Relaxed structures from a DFT study of an N vacancy near the interface of SiO2 on Si3N4

They can include metastable forms and reference structures, such as a clean host or a free molecule. Learned potentials proposed many of the starting structures, and made any amorphous part.

A periodic cell (H11N80O75Si97, net moment 1 μB), relaxed in r2SCAN:
263
Lattice="11.3 0 0 0 11.3 0 0.0291 0.0511 25.4063" pbc="T T T"
O 6.311 10.189 0.144
Si 6.883 8.671 0.246
N 1.803 6.514 0.342
Si 3.22 9.778 0.319
O 10.523 10.631 0.32
O 8.992 5.961 0.381
N 10.724 7.909 0.422
Si 9.64 2.291 0.686
O 5.004 5.973 0.794
N 4.197 8.411 0.817
O 11.097 2.98 0.934
N 1.683 9.308 0.886
Si 1.167 2.05 1.056
Si 6.134 4.847 1.086
N 3.785 11.191 1.1
N 8.313 3.139 1.29
Si 3.489 3.868 1.323
Si 5.519 10.956 1.29
Si 10.02 6.662 1.413
N 6.276 1.084 1.62
O 2.571 2.574 1.669
N 5.098 3.558 1.728
N 9.273 0.906 1.828
N 6.644 8.008 1.832
Si 10.632 11.163 1.885
N 11.213 5.542 1.996
Si 1.536 6.168 1.963
Si 7.786 1.637 2.078
N 0.69 0.917 2.219
N 2.724 4.998 2.338
N 7.121 5.325 2.434
Si 5.045 8.455 2.377
Si 1.313 9.225 2.583
Si 5.528 2.201 2.73
Si 8.049 3.934 2.804
N 5.219 10.094 2.808
N 9.167 7.147 2.908
N 10.99 9.806 2.857
Si 3.768 11.056 2.894
Si 7.411 6.966 2.955
H 10.276 9.093 2.962
N 1.485 7.574 3.08
N 7.086 2.59 3.416
Si 10.994 4.64 3.448
H 3.643 6.916 3.468
N 2.397 10.212 3.517
N 4.318 1.302 3.639
N 0.894 3.451 3.741
N 9.508 3.868 3.733
N 4.422 7.516 3.69
Si 0.722 1.72 3.837
Si 2.398 4.27 3.853
H 9.731 1.863 4.098
N 10.482 1.298 4.464
Si 9.675 6.738 4.541
N 11.179 6.013 4.641
N 6.846 7.407 4.589
N 2.437 5.695 4.739
Si 1.356 6.942 4.728
N 1.97 1.163 4.916
N 3.447 3.546 4.998
Si 3.537 1.884 5.116
N 8.456 5.567 5.118
Si 1.909 10.735 5.106
H 7.428 2.473 5.21
Si 5.261 7.228 5.161
Si 9.048 4.029 5.456
N 0.345 10.415 5.68
Si 10.301 0.314 5.792
Si 7.805 6.858 5.929
N 9.29 7.787 5.861
N 8.086 2.713 5.963
Si 3.327 5.007 5.967
N 4.891 5.677 6.018
N 1.859 7.717 6.22
N 3.093 10.157 6.239
N 8.939 10.684 6.288
H 10.872 5.002 6.376
H 5.574 10.69 6.412
N 5.08 8.286 6.563
N 4.193 1.547 6.692
N 10.193 4.302 6.656
Si 3.368 8.535 6.799
Si 9.316 9.086 6.912
Si 4.305 11.142 6.972
N 10.755 0.85 7.329
N 2.296 5.178 7.381
Si 5.819 5.274 7.428
N 7.026 6.56 7.405
Si 0.381 10.639 7.389
Si 7.493 2.487 7.555
N 6.089 3.546 7.651
Si 1.838 6.803 7.748
N 7.715 9.162 7.761
Si 8.003 10.895 7.765
N 6.821 0.868 7.932
Si 6.346 8.139 7.865
N 10.786 9.287 7.968
Si 4.697 2.559 8.097
N 1.655 0.205 8.164
Si 10.274 3.789 8.246
N 0.609 3.154 8.268
N 3.178 7.701 8.325
Si 0.555 1.492 8.423
N 8.952 2.704 8.511
Si 1.976 4.063 8.635
N 4.242 10.85 8.701
N 4.923 5.547 8.84
N 3.29 3.097 8.896
N 0.604 6.953 8.963
N 8.896 11.152 9.213
Si 5.684 0.377 9.253
Si 0.265 8.611 9.323
Si 4.31 7.017 9.431
N 5.632 8.149 9.474
Si 2.623 10.967 9.453
Si 9.425 1.455 9.601
N 10.238 4.851 9.594
H 5.286 4.987 9.603
N 5.125 1.87 9.719
N 1.723 9.547 9.891
N 11.111 1.275 9.988
H 9.374 4.85 10.117
N 1.712 4.806 10.177
Si 0.262 5.731 10.216
N 6.469 10.661 10.339
Si 3.594 2.299 10.431
N 2.444 0.997 10.688
Si 8.061 11.174 10.702
N 10.926 8.7 10.914
Si 5.856 9.146 10.86
N 8.452 1.575 10.988
N 3.847 6.482 11.007
H 8.818 7.066 11.048
Si 0.668 0.88 11.397
Si 2.936 5.006 11.355
Si 1.198 9.227 11.491
N 3.689 3.469 11.736
N 11.19 6.25 11.849
Si 10.001 7.543 11.778
N 4.437 9.179 11.884
O 7.015 8.74 11.97
Si 3.764 7.628 12.279
N 0.988 10.705 12.292
N 8.654 10.765 12.284
N 2.044 8.023 12.444
Si 9.064 1.183 12.512
N 10.773 1.606 12.62
O 2.255 5.413 12.784
O 5.655 4.68 12.986
Si 1.17 6.603 12.96
Si 7.385 9.934 13.054
N 6.006 10.996 13.184
Si 4.529 3.52 13.298
N 9.658 8.133 13.341
Si 4.592 10.055 13.447
O 7.989 1.668 13.649
H 10.282 8.89 13.608
O 5.343 2.189 13.694
N 4.7 7.045 13.675
O 3.233 10.88 13.827
Si 6.02 5.953 13.921
O 7.493 6.718 13.905
Si 1.61 10.714 13.873
Si 6.487 1.119 14.022
Si 0.103 1.937 14.152
O 1.158 3.154 14.214
Si 8.453 7.907 14.522
O 0.936 0.637 14.639
O 3.584 3.779 14.638
O 0.894 6.826 14.557
O 1.083 9.43 14.683
N 7.552 9.386 14.679
Si 4.592 8.161 15.003
O 10.244 2.218 15.227
Si 2.222 3.355 15.44
O 6.135 5.243 15.379
Si 1.5 8.068 15.438
O 6.603 0.587 15.558
O 3.098 8.011 15.624
O 9.184 7.798 15.961
Si 7.244 10.455 16.084
O 5.609 7.593 16.193
O 2.385 1.938 16.269
O 1.527 4.45 16.473
Si 6.242 6.162 16.703
Si 10.248 2.033 16.83
O 10.418 5.773 16.872
O 0.92 8.164 16.939
O 8.736 1.67 17.192
O 0.055 0.951 17.272
O 7.738 6.276 17.338
Si 9.269 6.839 17.259
O 6.14 10.046 17.27
Si 1.666 0.928 17.378
Si 0.212 4.72 17.434
O 1.967 10.602 17.457
O 10.667 3.367 17.605
O 5.393 5.34 17.78
Si 1.239 9.272 18.098
O 4.615 2.928 18.325
O 7.211 3.377 18.525
Si 7.932 1.924 18.559
Si 5.815 10.865 18.645
O 4.364 0.266 18.745
O 6.815 0.809 18.72
O 2.227 1.616 18.742
Si 5.737 4.052 18.693
O 9.651 7.553 18.677
O 11.092 9.725 18.688
O 0.593 5.204 18.916
Si 3.802 1.749 19.102
O 2.108 8.484 19.24
Si 9.973 8.907 19.533
O 9.001 1.643 19.732
O 8.554 9.648 19.762
O 6.017 9.945 19.972
O 5.708 4.682 20.174
O 3.829 6.626 20.232
Si 0.739 5.051 20.518
Si 2.508 7.54 20.513
O 3.936 2.207 20.645
O 1.846 3.888 20.724
Si 7.374 9.913 20.865
O 1.312 6.516 20.968
O 10.61 8.825 21.037
Si 4.832 5.675 21.1
Si 8.963 1.075 21.249
O 10.658 4.608 21.304
O 7.677 0.092 21.509
Si 3.139 3.313 21.509
O 10.247 0.141 21.574
O 2.9 8.524 21.749
O 3.991 4.608 21.995
O 5.806 6.59 21.982
O 7.285 8.767 22.011
O 8.958 2.472 22.073
Si 10.839 10.037 22.123
O 1.119 10.333 22.369
Si 10.053 3.609 22.477
O 2.667 2.499 22.799
Si 6.825 7.458 22.878
O 11.293 2.72 22.992
Si 2.187 9.278 22.976
O 8.104 6.536 23.281
O 10.126 9.535 23.482
Si 1.416 2.971 23.676
O 9.359 4.388 23.722
O 1.457 4.655 23.746
O 1.273 8.21 23.795
O 3.682 6.594 24.003
O 3.219 9.895 24.076
Si 8.338 5.416 24.445
N 6.121 7.834 24.395
Si 2.548 5.545 24.575
H 9.543 1.856 24.722
O 1.515 1.909 24.901
O 6.924 4.811 25.018
Si 4.711 7.214 25.134
Si 9.971 9.317 25.075
O 3.367 4.28 25.181
O 8.452 8.937 25.345
Si 1.081 8.035 25.385

A periodic cell (H11N80O75Si97, charge +2, net moment 1 μB), relaxed in r2SCAN:
263
Lattice="11.3 0 0 0 11.3 0 0.0291 0.0511 25.4063" pbc="T T T"
O 6.317 10.137 0.134
Si 6.89 8.619 0.224
N 1.817 6.473 0.326
Si 3.224 9.733 0.3
O 10.521 10.582 0.31
O 8.995 5.895 0.385
N 10.733 7.864 0.419
Si 9.656 2.234 0.662
O 4.998 5.933 0.799
N 4.202 8.365 0.805
O 11.093 2.945 0.944
N 1.686 9.268 0.873
Si 1.165 2.013 1.054
Si 6.118 4.798 1.068
N 3.785 11.143 1.096
N 8.312 3.067 1.246
Si 3.489 3.822 1.313
Si 5.516 10.9 1.274
Si 10.036 6.61 1.386
N 6.268 1.03 1.607
O 2.562 2.539 1.684
N 5.097 3.509 1.725
N 9.284 0.857 1.845
N 6.656 7.964 1.826
Si 1.558 6.136 1.942
Si 10.643 11.108 1.864
Si 7.782 1.572 2.043
N 11.232 5.514 1.986
N 0.679 0.884 2.225
N 2.741 4.966 2.33
N 7.125 5.263 2.418
Si 5.048 8.406 2.355
Si 1.323 9.189 2.565
Si 5.531 2.15 2.717
Si 8.049 3.865 2.739
N 5.22 10.04 2.803
Si 7.423 6.902 2.909
N 9.173 7.075 2.915
H 10.286 9.043 2.912
N 10.997 9.766 2.86
Si 3.774 11.009 2.884
N 1.504 7.541 3.063
N 7.103 2.534 3.392
Si 11.003 4.626 3.425
H 3.719 6.796 3.424
N 2.395 10.179 3.514
N 4.322 1.257 3.638
N 0.891 3.439 3.746
N 9.491 3.88 3.695
N 4.451 7.448 3.671
H 9.707 1.501 3.832
Si 0.716 1.707 3.824
Si 2.405 4.244 3.838
N 10.467 1.341 4.476
Si 9.719 6.75 4.538
N 11.2 5.995 4.645
N 6.887 7.223 4.59
N 2.452 5.669 4.728
Si 1.386 6.924 4.701
N 1.957 1.147 4.911
N 3.446 3.517 4.991
Si 3.532 1.855 5.097
Si 5.267 7.143 5.144
Si 1.899 10.717 5.088
H 7.42 2.386 5.194
N 8.573 5.518 5.277
Si 9.069 3.886 5.39
N 0.34 10.406 5.685
Si 10.301 0.313 5.772
N 9.29 7.79 5.855
N 8.061 2.657 5.955
Si 3.319 4.971 5.959
N 4.883 5.64 6.037
Si 7.837 6.837 5.976
N 1.87 7.708 6.192
N 3.081 10.15 6.24
H 10.918 4.916 6.283
N 8.933 10.693 6.268
H 5.563 10.666 6.436
N 5.095 8.26 6.502
N 10.201 4.267 6.612
N 4.183 1.534 6.686
Si 3.376 8.523 6.759
Si 9.32 9.105 6.898
Si 4.287 11.133 6.969
N 10.75 0.874 7.301
N 2.288 5.177 7.37
N 7.02 6.546 7.42
Si 0.38 10.66 7.383
Si 5.801 5.261 7.451
Si 7.463 2.486 7.552
N 6.066 3.538 7.653
Si 1.839 6.809 7.722
N 7.718 9.169 7.746
Si 8.002 10.91 7.747
Si 6.346 8.142 7.808
N 6.809 0.872 7.919
N 10.769 9.311 7.959
Si 4.663 2.552 8.082
N 1.637 0.243 8.175
N 0.559 3.204 8.254
Si 10.231 3.835 8.267
N 3.188 7.699 8.298
Si 0.526 1.525 8.402
N 8.918 2.747 8.522
Si 1.959 4.086 8.633
N 4.226 10.847 8.702
N 3.239 3.069 8.882
N 4.901 5.528 8.866
N 0.602 6.968 8.938
Si 5.67 0.39 9.222
N 8.898 11.2 9.195
Si 0.239 8.615 9.301
Si 4.3 7.019 9.421
N 5.635 8.132 9.398
Si 2.607 10.97 9.445
Si 9.403 1.505 9.624
N 10.21 4.917 9.586
H 5.289 4.989 9.634
N 5.105 1.874 9.712
N 1.694 9.553 9.87
N 11.103 1.338 9.985
H 9.357 4.912 10.128
N 1.71 4.843 10.171
Si 0.261 5.772 10.214
N 6.478 10.66 10.281
Si 3.578 2.312 10.428
N 2.466 0.97 10.735
Si 5.885 9.132 10.729
Si 8.06 11.185 10.677
N 10.89 8.692 10.893
N 8.431 1.578 11.02
N 3.86 6.542 11.031
H 8.795 7.046 11.096
Si 2.944 5.048 11.346
Si 0.625 0.894 11.403
Si 1.153 9.227 11.46
N 3.666 3.497 11.713
N 4.378 9.233 11.673
Si 9.979 7.549 11.805
N 11.198 6.275 11.86
O 6.945 8.712 11.909
Si 3.741 7.697 12.306
N 0.935 10.7 12.266
N 8.617 10.734 12.254
N 2.029 8.072 12.444
Si 9.023 1.146 12.551
N 10.732 1.584 12.631
O 2.289 5.462 12.786
Si 4.44 10.439 12.827
O 5.481 4.849 12.972
Si 1.18 6.628 12.972
Si 7.346 9.892 12.991
N 5.957 11.043 13.027
Si 4.476 3.586 13.29
N 9.615 8.168 13.359
O 5.355 2.26 13.591
H 10.258 8.901 13.645
O 7.942 1.55 13.734
N 4.735 7.317 13.744
Si 1.524 10.681 13.847
O 3.199 10.768 13.752
Si 5.972 6.06 13.939
O 7.465 6.748 13.892
Si 6.392 1.122 14.016
Si 0.083 1.936 14.155
O 1.126 3.158 14.222
Si 8.396 7.941 14.54
O 0.973 0.652 14.602
O 3.55 3.759 14.641
O 0.935 6.838 14.568
N 7.443 9.404 14.627
O 1.007 9.427 14.682
O 10.205 2.153 15.21
O 6.115 5.234 15.329
Si 4.649 8.22 15.272
O 6.16 0.413 15.463
Si 2.192 3.331 15.461
Si 1.483 8.091 15.465
O 3.086 8.18 15.637
Si 6.15 10.06 15.691
O 9.081 7.814 15.989
O 2.377 1.91 16.268
O 5.557 7.428 16.389
O 1.498 4.413 16.491
Si 6.269 5.996 16.748
Si 10.204 1.986 16.819
O 10.444 5.8 16.825
O 0.904 8.145 16.953
O 8.709 1.538 17.164
O 0.054 0.954 17.265
O 7.774 6.132 17.332
Si 9.259 6.808 17.255
O 6.143 9.945 17.316
Si 1.66 0.901 17.389
Si 0.163 4.691 17.426
O 1.95 10.571 17.443
O 10.558 3.367 17.54
O 5.422 5.126 17.762
Si 1.24 9.247 18.123
O 4.662 2.772 18.357
Si 7.948 1.792 18.562
O 7.255 3.258 18.572
O 6.803 0.713 18.744
Si 5.771 3.895 18.741
O 9.639 7.517 18.669
O 11.093 9.692 18.705
Si 5.815 10.77 18.686
O 4.349 0.143 18.79
O 2.236 1.555 18.754
O 0.534 5.13 18.919
Si 3.808 1.636 19.143
O 2.128 8.442 19.234
Si 9.976 8.858 19.541
O 9.043 1.507 19.707
O 8.562 9.6 19.776
O 6.028 9.845 19.999
O 5.718 4.591 20.189
O 3.851 6.563 20.211
Si 0.733 4.992 20.517
Si 2.53 7.479 20.498
O 3.926 2.126 20.673
O 1.839 3.825 20.715
O 1.328 6.457 20.941
Si 7.389 9.848 20.886
O 10.624 8.758 21.037
Si 4.84 5.605 21.092
Si 8.978 1 21.245
O 10.659 4.564 21.323
Si 3.129 3.253 21.51
O 7.685 11.329 21.523
O 10.262 0.081 21.593
O 2.923 8.456 21.74
O 8.959 2.418 22.035
O 3.978 4.555 21.988
O 5.816 6.521 21.976
O 7.312 8.701 22.029
Si 10.859 9.974 22.116
O 1.138 10.274 22.353
Si 10.047 3.548 22.469
O 2.659 2.45 22.807
Si 6.835 7.387 22.869
O 11.28 2.658 23
Si 2.206 9.22 22.956
O 8.115 6.47 23.283
O 10.143 9.47 23.477
Si 1.404 2.918 23.672
O 9.348 4.301 23.734
O 1.446 4.602 23.75
O 1.285 8.159 23.781
O 3.689 6.538 23.989
O 3.233 9.84 24.063
Si 8.339 5.348 24.439
N 6.129 7.771 24.39
Si 2.55 5.492 24.555
H 9.581 1.755 24.715
O 1.509 1.861 24.906
O 6.919 4.761 25.018
Si 4.711 7.163 25.117
Si 9.975 9.265 25.059
O 3.37 4.231 25.174
O 8.462 8.882 25.35
Si 1.091 7.99 25.366

A periodic cell (H11N80O75Si97, charge +1), relaxed in r2SCAN:
263
Lattice="11.3 0 0 0 11.3 0 0.0291 0.0511 25.4063" pbc="T T T"
O 6.318 10.144 0.107
Si 6.889 8.625 0.218
N 1.818 6.489 0.315
Si 3.228 9.748 0.283
O 10.527 10.594 0.322
O 8.978 5.956 0.374
N 10.737 7.882 0.413
Si 9.669 2.258 0.677
O 5.003 5.937 0.787
N 4.204 8.379 0.787
O 11.124 2.95 0.919
N 1.695 9.28 0.867
Si 1.192 2.018 1.035
Si 6.14 4.817 1.076
N 3.801 11.159 1.066
N 8.336 3.102 1.269
Si 3.506 3.84 1.296
Si 5.537 10.921 1.253
Si 10.031 6.635 1.394
N 6.3 1.047 1.59
O 2.591 2.546 1.656
N 5.112 3.523 1.708
N 9.305 0.881 1.845
N 6.654 7.968 1.809
Si 1.552 6.141 1.934
Si 10.655 11.128 1.88
N 11.23 5.516 1.968
Si 7.808 1.6 2.057
N 0.71 0.889 2.208
N 2.746 4.977 2.312
Si 5.055 8.421 2.343
N 7.135 5.287 2.425
Si 1.337 9.192 2.564
Si 5.551 2.165 2.697
Si 8.07 3.897 2.779
N 5.235 10.059 2.774
Si 7.428 6.932 2.93
N 9.184 7.111 2.898
N 11.019 9.78 2.869
Si 3.789 11.022 2.856
H 10.305 9.062 2.952
N 1.508 7.542 3.063
N 7.106 2.552 3.394
Si 11.02 4.607 3.411
H 3.678 6.861 3.434
N 2.423 10.181 3.5
N 4.342 1.264 3.604
N 0.922 3.425 3.717
N 9.536 3.837 3.701
N 4.437 7.485 3.662
Si 0.75 1.698 3.817
Si 2.425 4.242 3.818
H 9.742 1.726 4.081
N 10.538 1.282 4.509
Si 9.706 6.703 4.523
N 11.205 5.974 4.619
N 6.872 7.352 4.574
N 2.448 5.651 4.728
Si 1.377 6.902 4.702
N 2.004 1.141 4.892
N 3.491 3.521 4.952
Si 3.567 1.862 5.065
H 7.498 2.435 5.146
N 8.514 5.524 5.136
Si 5.278 7.206 5.128
Si 1.945 10.713 5.082
Si 9.115 3.983 5.424
N 0.421 10.419 5.745
Si 10.393 0.309 5.848
N 9.321 7.762 5.844
N 8.142 2.673 5.917
Si 3.341 4.958 5.944
Si 7.838 6.816 5.909
N 4.876 5.683 6.021
H 5.595 10.718 6.117
N 1.886 7.655 6.211
H 10.984 4.875 6.345
N 3.08 10.124 6.256
N 9.028 10.674 6.3
N 5.105 8.289 6.517
N 4.212 1.522 6.648
N 10.289 4.19 6.622
Si 3.386 8.489 6.782
Si 4.38 11.102 6.831
Si 9.385 9.064 6.889
N 10.851 0.82 7.408
N 2.329 5.071 7.394
Si 5.82 5.255 7.401
N 7.039 6.53 7.378
Si 7.493 2.466 7.473
N 6.083 3.529 7.536
Si 0.502 10.641 7.457
Si 1.87 6.724 7.727
N 7.766 9.141 7.739
Si 8.067 10.868 7.737
N 6.875 0.821 7.799
Si 6.38 8.12 7.792
Si 4.703 2.54 8.034
N 10.846 9.287 7.966
Si 10.286 3.761 8.241
N 3.213 7.624 8.3
N 1.712 0.221 8.416
N 0.597 3.103 8.417
N 8.918 2.716 8.504
N 4.372 10.774 8.537
Si 0.553 1.451 8.583
Si 2.008 3.981 8.688
N 4.933 5.463 8.854
N 0.621 6.923 8.929
N 3.27 2.91 8.967
Si 5.752 0.369 9.102
N 8.879 11.188 9.246
Si 0.312 8.572 9.287
Si 4.334 6.958 9.422
N 5.667 8.067 9.378
Si 2.865 10.81 9.481
N 5.331 1.911 9.59
N 10.239 4.837 9.575
H 5.376 4.943 9.605
Si 9.296 1.521 9.657
H 9.322 5.084 9.921
N 1.802 9.464 9.894
N 11.005 1.292 10.151
N 1.738 4.829 10.166
Si 0.266 5.725 10.186
N 6.44 10.619 10.223
Si 3.866 2.209 10.468
Si 5.792 9.113 10.687
Si 7.973 11.156 10.69
N 3.389 0.524 10.917
N 10.907 8.723 10.861
N 8.279 1.575 11.022
N 3.878 6.526 11.046
H 8.788 7.105 10.981
Si 2.952 5.033 11.337
Si 1.167 9.213 11.448
N 4.277 9.259 11.557
Si 11.205 0.66 11.661
N 3.663 3.449 11.711
Si 9.957 7.577 11.74
N 11.16 6.287 11.804
O 6.789 8.715 11.928
Si 4.119 10.855 12.249
Si 3.735 7.757 12.284
N 0.825 10.705 12.284
N 8.373 10.767 12.33
N 2.004 8.06 12.442
Si 8.634 1.18 12.63
N 10.326 1.488 12.847
O 2.23 5.435 12.756
Si 1.13 6.619 12.926
N 5.699 11.122 12.937
O 5.426 4.772 13.018
Si 7.013 9.947 12.994
N 9.53 8.222 13.271
Si 4.311 3.607 13.352
H 10.131 8.996 13.536
O 3.107 10.943 13.542
N 4.659 7.261 13.744
O 7.605 1.67 13.77
O 5.02 2.236 13.773
O 7.419 6.748 13.777
Si 5.929 6.056 13.878
Si 1.542 10.706 13.872
Si 6.088 1.093 14.028
O 0.949 3.045 14.164
Si 11.171 1.855 14.276
Si 8.295 7.982 14.437
O 0.728 6.835 14.493
N 7.25 9.396 14.614
O 0.726 0.529 14.66
O 3.316 3.872 14.65
O 1.295 9.38 14.71
O 6.082 5.332 15.325
O 10.07 2.2 15.365
Si 1.968 3.351 15.426
Si 4.46 7.791 15.42
O 6.05 0.422 15.5
Si 1.401 7.959 15.475
O 4.706 9.396 15.528
O 2.917 7.523 15.802
Si 6.138 10.119 15.799
O 9.01 7.849 15.881
O 2.199 1.933 16.232
O 1.171 4.393 16.428
Si 5.969 6.234 16.67
O 10.116 5.775 16.896
O 0.72 8.189 16.911
Si 10.067 1.986 16.965
Si 9.029 6.932 17.227
O 8.588 1.467 17.273
O 7.449 6.505 17.331
Si 1.563 0.918 17.392
O 11.253 0.989 17.375
O 6.318 10.004 17.415
O 1.846 10.592 17.419
Si 11.207 4.711 17.456
O 10.346 3.373 17.707
O 5.224 5.239 17.682
Si 1.121 9.269 18.082
O 4.582 2.835 18.266
O 7.155 3.362 18.462
Si 7.822 1.889 18.629
Si 5.662 4.002 18.627
O 9.481 7.639 18.623
O 4.301 0.165 18.7
O 2.199 1.576 18.723
O 11.002 9.752 18.698
Si 5.792 10.829 18.733
O 6.662 0.851 18.916
O 0.416 5.198 18.895
Si 3.778 1.671 19.07
O 2.025 8.458 19.18
Si 9.87 8.941 19.531
O 8.911 1.657 19.792
O 8.481 9.721 19.794
O 5.652 4.678 20.088
O 5.95 9.92 20.066
O 3.796 6.636 20.172
Si 0.676 5.024 20.487
Si 2.457 7.524 20.46
O 3.907 2.175 20.597
O 1.803 3.867 20.639
O 1.276 6.485 20.913
Si 7.326 9.914 20.936
Si 4.794 5.669 21.036
O 10.534 8.81 21.02
Si 8.908 1.063 21.304
O 10.628 4.575 21.321
Si 3.096 3.295 21.438
O 7.626 0.082 21.6
O 10.201 0.126 21.58
O 2.852 8.506 21.696
O 3.943 4.598 21.916
O 5.784 6.562 21.93
O 7.289 8.727 22.034
O 8.927 2.453 22.135
Si 10.801 10.016 22.109
O 1.085 10.304 22.338
Si 10.044 3.578 22.503
O 2.643 2.483 22.737
Si 6.811 7.397 22.855
Si 2.162 9.255 22.941
O 11.287 2.68 22.992
O 8.085 6.463 23.246
O 10.116 9.508 23.479
Si 1.417 2.94 23.653
O 1.456 4.624 23.725
O 9.39 4.359 23.765
O 1.264 8.182 23.771
O 3.69 6.554 23.976
O 3.206 9.863 24.038
Si 8.337 5.382 24.442
N 6.126 7.776 24.378
Si 2.552 5.51 24.547
H 9.574 1.794 24.724
O 1.546 1.882 24.88
O 6.927 4.773 25.014
Si 4.712 7.171 25.113
Si 9.974 9.284 25.068
O 3.372 4.245 25.155
O 8.46 8.893 25.34
Si 1.09 8.007 25.362
